Relaxed surfaces of MoTi3Al2Mn6 (P3m1)

Miller indices refer to the conventional cell with roughly a = 4.9 Å, c = 8.1 Å. A slab's termination, or an adsorbate's site, needn't be the most stable one. Unless it was free, the lattice is the bulk crystal's, which may come from another functional.

A (10-11) slab (6 Al, 18 Mn, 3 Mo and 9 Ti atoms, net moment 3.1 μB), relaxed in r2SCAN with the first 12 atoms held:
36
Lattice="5.0551 0 0 2.5276 9.0978 0 0 0 25.2245" pbc="T T F"
Mn 1.224 3.241 11.061
Mn 3.831 3.241 11.061
Al 2.528 5.37 11.355
Mn 3.825 7.496 11.659
Mn 6.285 7.496 11.659
Ti 2.528 0.998 12.254
Mn 5.055 2.372 12.847
Mo 5.055 5.22 12.783
Al 2.528 8.99 13.211
Ti 2.528 3.665 13.629
Mn 2.528 6.502 13.582
Ti 5.055 7.881 14.163
Mn 3.822 4.95 7.363
Mn 6.288 4.95 7.363
Al 5.055 7.118 7.589
Mn 1.233 0.182 7.942
Mn 3.823 0.182 7.942
Ti 5.055 2.825 8.711
Mo 2.528 7.03 9.021
Mn 2.528 4.235 9.175
Al 2.528 1.739 9.516
Mn 5.055 8.307 9.842
Ti 5.055 5.509 9.957
Ti 5.055 0.623 10.478
Mn 1.286 1.346 14.833
Mn 3.769 1.346 14.833
Al 5.055 3.544 15.007
Mn 3.775 5.626 15.413
Mn 6.335 5.626 15.413
Ti 2.528 8.171 15.871
Mo 2.528 3.383 16.326
Mn 2.528 0.495 16.765
Ti 5.055 1.873 17.086
Al 5.055 7.087 17.081
Mn 5.055 4.464 17.435
Ti 2.528 5.735 17.618

A (10-10) slab (6 Al, 18 Mn, 3 Mo and 9 Ti atoms, net moment 0.2 μB), relaxed in r2SCAN with the first 12 atoms held:
36
Lattice="5.0551 0 0 0 8.129 0 0 0 25.9294" pbc="T T F"
Mn 0 6.181 11.504
Ti 2.528 4.688 11.603
Ti 2.528 7.688 11.609
Mn 1.298 2.103 12.261
Mn 3.758 2.103 12.261
Al 0 0.073 12.961
Al 0 4.141 12.959
Mn 1.304 6.174 13.672
Mn 3.752 6.174 13.672
Mo 2.528 0.592 14.3
Ti 2.528 3.589 14.313
Mn 0 2.097 14.426
Mn 2.528 6.23 7.14
Ti 0 4.807 7.629
Ti 0 7.7 7.679
Mn 1.213 2.092 8.077
Mn 3.842 2.092 8.077
Al 2.528 4.173 8.785
Al 2.528 0.039 8.873
Mn 1.226 6.157 9.507
Mn 3.829 6.157 9.507
Mo 0 0.528 10.167
Ti 0 3.582 10.168
Mn 2.528 2.092 10.269
Mn 2.528 6.191 15.669
Ti 0 7.718 15.737
Ti 0 4.658 15.763
Mn 1.249 2.12 16.439
Mn 3.806 2.12 16.439
Al 2.528 0.119 17.095
Al 2.528 4.116 17.114
Mn 1.197 6.177 17.839
Mn 3.858 6.177 17.839
Mo 0 0.78 18.034
Ti 0 3.622 18.322
Mn 2.528 2.076 18.82

A (01-11) slab (6 Al, 18 Mn, 3 Mo and 9 Ti atoms, net moment 3.1 μB), relaxed in r2SCAN with the first 12 atoms held:
36
Lattice="5.0551 0 0 -2.5276 9.1598 0 0 0 25.1861" pbc="T T F"
Ti 0 0.846 11.036
Ti 0 5.664 11.619
Mn 0 8.615 11.626
Al 2.528 1.917 12.008
Mn 2.528 4.385 12.396
Ti 2.528 7.329 12.392
Mo 0 2.987 12.966
Mn 1.224 0.432 13.561
Mn 3.831 0.432 13.561
Al 0 7.457 13.848
Mn -1.298 5.324 14.15
Mn 1.298 5.324 14.15
Ti 0 8.183 7.692
Mn 2.528 6.614 7.797
Ti 2.528 3.623 8.178
Al 0 0.071 8.281
Mn 0 2.514 8.562
Ti 0 5.408 8.837
Mo 2.528 1.051 9.372
Mn -1.236 7.68 9.849
Mn 1.236 7.68 9.849
Al 2.528 5.561 10.171
Mn 1.238 3.416 10.431
Mn 3.818 3.416 10.431
Ti 2.528 2.742 14.694
Ti 2.528 7.578 15.304
Mn 0 1.278 15.401
Al 0 3.806 15.662
Mn 0 6.283 16.044
Ti 2.528 0.008 16.127
Mo 2.528 4.705 16.466
Mn 1.308 2.31 17.269
Mn 3.747 2.31 17.269
Al 0 0.038 17.716
Mn -1.319 6.904 17.842
Mn 1.319 6.904 17.842

A (11-22) slab (10 Al, 30 Mn, 5 Mo and 15 Ti atoms, net moment 1.9 μB), relaxed in r2SCAN with the first 18 atoms held:
60
Lattice="8.6459 0 0 0.2537 9.439 0 0 0 25.1447" pbc="T T F"
Mo 7.107 6.194 10.704
Ti 5.574 1.489 10.787
Mn 1.288 2.762 11.52
Mn 2.779 7.48 11.533
Ti 5.589 4.059 12.335
Ti 7.125 8.758 12.256
Mn 3.316 2.197 12.526
Mn 7.647 2.125 12.599
Al 8.457 4.504 12.569
Mn 4.957 6.81 12.619
Mn 0.621 6.879 12.551
Al 4.26 9.228 12.569
Mo 2.674 4.96 12.796
Ti 1.141 0.254 12.878
Mn 5.5 1.527 13.612
Mn 6.991 6.245 13.625
Ti 2.692 7.524 14.348
Ti 1.156 2.824 14.427
Mn 2.749 0.419 7.198
Al 4.158 2.33 8.202
Mn 8.01 4.591 8.237
Mn 3.173 4.933 8.205
Mn 0.522 0.008 8.312
Ti 7.077 1.764 8.301
Al 0.222 6.932 8.281
Ti 5.96 6.522 8.385
Mn 5.133 9.315 8.391
Ti 1.365 2.551 8.763
Mo 2.884 7.557 8.961
Mn 5.68 4.045 9.285
Mn 7.245 8.685 9.473
Ti 2.633 0.546 10.179
Mn 3.416 3.328 10.44
Mn 7.752 3.426 10.366
Ti 1.373 5.307 10.363
Mn 5.056 8.095 10.447
Al 8.445 1.001 10.534
Al 4.246 5.692 10.495
Mn 0.694 8.02 10.525
Mn 7.552 0.997 14.61
Al 4.061 3.308 14.63
Al 8.457 8.022 14.58
Mn 3.251 0.902 14.739
Mn 4.856 5.65 14.72
Mo 6.897 3.714 14.797
Mn 0.55 5.6 14.768
Ti 5.632 8.44 14.956
Mn 1.042 0.314 15.638
Mn 2.62 4.923 15.826
Ti 5.391 1.506 16.287
Ti 6.905 6.4 16.324
Mo 2.338 2.533 16.627
Al 8.181 2.097 16.782
Ti 1.156 7.241 16.811
Mn 7.742 9.03 16.798
Mn 4.987 4.174 16.932
Mn 0.321 4.442 16.925
Al 4.043 6.722 16.855
Mn 3.328 9.195 16.898
Mn 5.564 8.484 17.892

A (11-20) slab (10 Al, 30 Mn, 5 Mo and 15 Ti atoms, net moment 2.7 μB), relaxed in r2SCAN with the first 16 atoms held:
60
Lattice="8.129 0 0 -0.0348 8.6459 0 0 0 26.9017" pbc="T T F"
Mn 6.181 1.143 12.167
Mn 2.068 8.287 12.207
Mn 2.062 3.951 12.301
Mn 6.139 5.457 12.266
Al 0.073 0.443 13.445
Al 4.141 0.444 13.443
Mo 0.557 6.228 13.405
Ti 3.554 6.222 13.416
Mn 6.139 7.604 13.442
Mn 2.103 1.917 13.454
Ti 4.688 3.312 13.468
Ti 7.688 3.309 13.474
Mn 2.103 4.074 14.636
Mn 6.181 5.576 14.595
Mn 6.174 1.244 14.694
Mn 2.062 8.385 14.729
Mn 1.785 4.391 7.282
Mn 1.953 7.673 7.266
Al 4.145 0.285 8.447
Mn 2.065 1.808 8.414
Mn 6.173 7.326 8.391
Al 0.02 0.31 8.517
Ti 4.495 3.136 8.78
Ti 7.732 3.084 8.846
Ti 3.567 6.024 8.795
Mo 0.505 6.132 8.87
Mn 2.08 3.954 9.696
Mn 6.113 5.316 9.659
Mn 6.127 0.984 9.797
Mn 2.058 8.242 9.827
Mo 0.55 1.836 10.971
Ti 3.537 1.809 10.986
Mn 6.137 3.155 10.982
Mn 2.069 6.149 11.035
Ti 4.63 7.52 11.041
Ti 7.666 7.539 11.024
Al 0.037 4.659 11.078
Al 4.101 4.66 11.079
Al 0.071 4.855 15.792
Al 4.135 4.883 15.819
Mo 0.587 2.007 15.86
Ti 3.589 2.006 15.858
Mn 6.157 3.388 15.875
Mn 2.087 6.339 15.886
Ti 4.668 7.716 15.903
Ti 7.69 7.694 15.9
Mn 6.218 1.305 17.075
Mn 2.073 8.499 17.104
Mn 2.098 4.21 17.243
Mn 6.167 5.57 17.197
Mo 0.389 6.451 17.946
Ti 7.735 3.498 18.09
Ti 4.672 3.555 18.125
Ti 3.65 6.386 18.111
Al 0.136 0.518 18.447
Al 4.12 0.575 18.4
Mn 2.103 2.155 18.43
Mn 6.144 7.732 18.379
Mn 6.197 1.797 19.618
Mn 6.276 5.417 19.663

A (01-12) slab (8 Al, 24 Mn, 4 Mo and 12 Ti atoms, net moment 0.9 μB), relaxed in r2SCAN with the first 19 atoms held:
48
Lattice="5.0551 0 0 0 11.6719 0 0 0 25.8878" pbc="T T F"
Mn 1.304 10.755 10.845
Mn 3.752 10.755 10.845
Ti 0 1.66 11.212
Mn 2.528 5.447 11.384
Al 2.528 2.982 11.796
Al 0 8.82 11.792
Mn 2.528 0.526 12.211
Mo 0 4.3 12.367
Mn 1.298 6.891 12.752
Mn 3.758 6.891 12.752
Ti 2.528 9.396 13.136
Ti 0 11.22 13.343
Mn 1.224 2.064 13.738
Mn 3.831 2.064 13.738
Ti 2.528 4.641 14.105
Mn 0 8.428 14.277
Al 2.528 0.129 14.684
Al 0 5.963 14.689
Mn 0 3.507 15.103
Ti 2.528 3.259 7.716
Ti 0 5.167 7.795
Mn 1.249 7.793 7.874
Mn 3.806 7.793 7.874
Mn 0 2.459 8.364
Ti 2.528 10.48 8.561
Al 0 0.057 8.844
Al 2.528 5.813 8.818
Mn 0 9.233 9.313
Mo 2.528 1.324 9.588
Mn 1.236 3.923 9.861
Mn 3.819 3.923 9.861
Ti 0 6.405 10.281
Ti 2.528 8.25 10.45
Mo 2.528 7.329 15.24
Mn 1.251 9.865 15.63
Mn 3.804 9.865 15.63
Ti 0 0.746 15.998
Ti 2.528 2.565 16.279
Mn 1.288 5.097 16.625
Mn 3.767 5.097 16.625
Ti 0 7.662 16.892
Mn 2.528 11.491 17.146
Al 0 3.166 17.715
Al 2.528 9.004 17.716
Mo 0 10.335 17.678
Mn 2.528 6.511 18.224
Mn 1.238 1.109 18.648
Mn 3.817 1.109 18.648

A (01-13) slab (10 Al, 30 Mn, 5 Mo and 15 Ti atoms, net moment 1.8 μB), relaxed in r2SCAN with the first 24 atoms held:
60
Lattice="5.0551 0 0 -2.5276 14.9356 0 0 0 25.4392" pbc="T T F"
Mn 0 9.122 10.81
Al 2.528 5.727 11.053
Mn 0 2.339 11.307
Ti 0 13.526 11.872
Mn -1.304 10.927 12.011
Mn 1.304 10.927 12.011
Ti 2.528 8.382 12.111
Al 0 0.001 12.188
Ti 0 6.552 12.261
Mn 1.23 4.021 12.369
Mn 3.825 4.021 12.369
Mo 2.528 1.405 12.493
Mn 2.528 12.607 13.071
Al 0 9.212 13.314
Mn 2.528 5.824 13.568
Ti 0 2.075 14.132
Mn -1.224 14.412 14.272
Mn 1.224 14.412 14.272
Al 2.528 3.486 14.449
Ti 0 11.867 14.372
Ti 2.528 10.037 14.521
Mn 1.298 7.506 14.63
Mn 3.758 7.506 14.63
Mo 0 4.889 14.754
Mn 1.258 4.055 7.459
Mn 3.797 4.055 7.459
Ti 0 6.792 7.515
Al 2.528 8.444 7.565
Mn -1.283 11.654 7.71
Mn 1.283 11.654 7.71
Ti 2.528 1.305 7.938
Ti 2.528 14.314 8.054
Mo 0 9.341 8.266
Mn 2.528 5.841 8.453
Al 0 2.202 8.697
Mn 0 13.635 8.856
Mn -1.252 7.488 9.749
Mn 1.252 7.488 9.749
Ti 0 4.946 9.804
Ti 2.528 10.019 9.772
Ti 2.528 3.057 10.011
Al 0 11.473 9.974
Mn 1.302 0.51 10.079
Mn 3.753 0.51 10.079
Mo 2.528 12.827 10.193
Mn 2.528 1.145 15.361
Al 2.528 12.687 15.598
Mn 0 9.403 15.835
Ti 2.528 5.562 16.289
Ti 0 0.449 16.494
Mn 1.261 2.957 16.587
Mn 3.795 2.957 16.587
Mo 2.528 8.319 16.563
Ti 0 13.562 16.616
Al 0 7.041 16.812
Mn -1.262 11.036 17.103
Mn 1.262 11.036 17.103
Mn 0 4.722 17.806
Al 2.528 0.961 17.891
Mn 2.528 13.291 18.222

A (20-21) slab (12 Al, 36 Mn, 6 Mo and 18 Ti atoms, net moment 0.6 μB), relaxed in r2SCAN with the first 26 atoms held:
72
Lattice="5.0551 0 0 2.5276 16.7465 0 0 0 26.3788" pbc="T T F"
Al 2.528 2.948 10.964
Mo 2.528 15.924 11.383
Mn 3.825 9.022 11.798
Mn 6.285 9.022 11.798
Ti 5.055 11.689 11.802
Mn 2.528 0.604 11.877
Al 2.528 6.881 11.973
Ti 5.055 2.077 12.138
Mn 2.528 13.16 12.076
Mn 1.224 4.741 12.158
Mn 3.831 4.741 12.158
Ti 5.055 14.594 12.552
Al 2.528 10.823 12.98
Mo 5.055 7.052 13.399
Mn 1.298 0.151 13.814
Mn 3.758 0.151 13.814
Ti 2.528 2.817 13.818
Mn 2.528 8.479 13.893
Al 2.528 14.756 13.989
Mn 5.055 4.289 14.092
Ti 5.055 9.952 14.155
Mn 3.831 12.616 14.175
Mn 6.279 12.616 14.175
Ti 2.528 5.723 14.569
Al 5.055 1.952 14.996
Mo 5.055 14.927 15.415
Mn 5.055 1.935 7.613
Mo 2.528 0.446 7.82
Mn 3.763 9.909 7.801
Mn 6.347 9.909 7.801
Mn 5.055 14.41 7.842
Al 5.055 7.691 7.904
Mn 1.253 5.479 8.04
Mn 3.803 5.479 8.04
Ti 2.528 12.756 7.984
Ti 2.528 3.004 8.136
Ti 2.528 15.724 8.724
Al 5.055 11.864 8.881
Mo 2.528 7.974 9.368
Mn 1.213 1.145 9.768
Mn 3.842 1.145 9.768
Ti 5.055 3.753 9.796
Mn 5.055 9.403 9.833
Mn 2.528 5.309 10.057
Ti 2.528 10.955 10.131
Mn 3.755 13.618 10.087
Mn 6.355 13.618 10.087
Al 5.055 15.731 10.063
Ti 5.055 6.697 10.558
Ti 2.528 10.668 15.79
Al 5.055 5.931 15.932
Mn 1.293 8.025 15.874
Mn 3.762 8.025 15.874
Mn 2.528 16.338 15.928
Mn 5.055 12.23 16.137
Ti 2.528 1.106 16.19
Mn 1.287 3.769 16.187
Mn 3.768 3.769 16.187
Ti 2.528 13.648 16.573
Al 5.055 9.804 16.993
Mo 2.528 6.103 17.217
Ti 5.055 1.846 17.863
Mn 3.814 16.099 17.889
Mn 6.296 16.099 17.889
Ti 2.528 8.985 18.014
Mn 5.055 7.386 18.099
Al 5.055 13.901 18.086
Mn 3.744 11.644 18.184
Mn 6.366 11.644 18.184
Mn 2.528 3.454 18.269
Ti 5.055 4.722 18.309
Al 2.528 1.147 19.133

A (11-21) slab (10 Al, 30 Mn, 5 Mo and 15 Ti atoms, net moment 3.6 μB), relaxed in r2SCAN with the first 21 atoms held:
60
Lattice="8.6459 0 0 -4.1797 8.4669 0 0 0 26.2941" pbc="T T F"
Ti 2.659 2.01 11.181
Al -0.206 2.542 11.369
Ti 5.574 3.069 11.553
Mn 4.801 0.261 11.931
Mn 1.288 4.484 11.949
Mn 0.49 0.212 12.013
Ti 5.589 5.942 12.419
Al -0.189 6.431 12.535
Mo 2.674 6.929 12.642
Mn 3.316 4.185 13.063
Mn -1.655 8.379 13.128
Mn -0.999 4.134 13.151
Ti 6.872 1.33 13.513
Al 4.007 1.863 13.7
Ti 1.141 2.39 13.885
Mn 5.5 3.805 14.281
Mn -3.812 8.049 14.263
Mn 0.523 7.999 14.345
Ti 1.156 5.263 14.75
Al 4.024 5.752 14.867
Mo -1.76 6.249 14.974
Mn 0.367 1.86 7.256
Al 0.171 7.725 7.895
Ti -2.717 7.328 8.006
Mn -0.607 5.308 8.248
Mn 3.178 5.785 8.224
Mo 7.107 0.034 8.414
Mn 2.712 1.231 8.458
Al 4.147 3.275 8.849
Ti 6.991 2.716 8.937
Ti 1.366 3.598 9.319
Mn 0.512 0.935 9.536
Mn 5.698 5.147 9.479
Mn 4.896 0.979 9.622
Ti 1.391 6.666 10.232
Al 4.288 7.066 10.251
Mo -1.551 7.579 10.311
Mn -0.891 4.882 10.683
Mn 3.414 4.794 10.778
Mn 6.976 0.57 10.851
Mn -1.092 3.546 15.403
Mn 3.246 3.447 15.511
Mn 2.543 7.702 15.455
Ti 2.396 0.663 15.885
Al -0.453 1.17 15.962
Ti 5.368 1.708 16.181
Mn 1.048 3.097 16.557
Mn 0.358 7.426 16.658
Mn 4.71 7.3 16.823
Ti 5.438 4.548 16.913
Mo 2.404 5.587 17.024
Al -0.289 5.097 17.281
Mn -1.213 2.684 17.854
Mn 3.059 3.085 17.922
Mn -1.861 6.993 17.968
Ti 6.628 0.034 18.056
Ti 0.825 0.998 18.347
Al 3.819 0.628 18.418
Mn 4.085 5.896 18.951
Mn 5.204 2.789 19.097
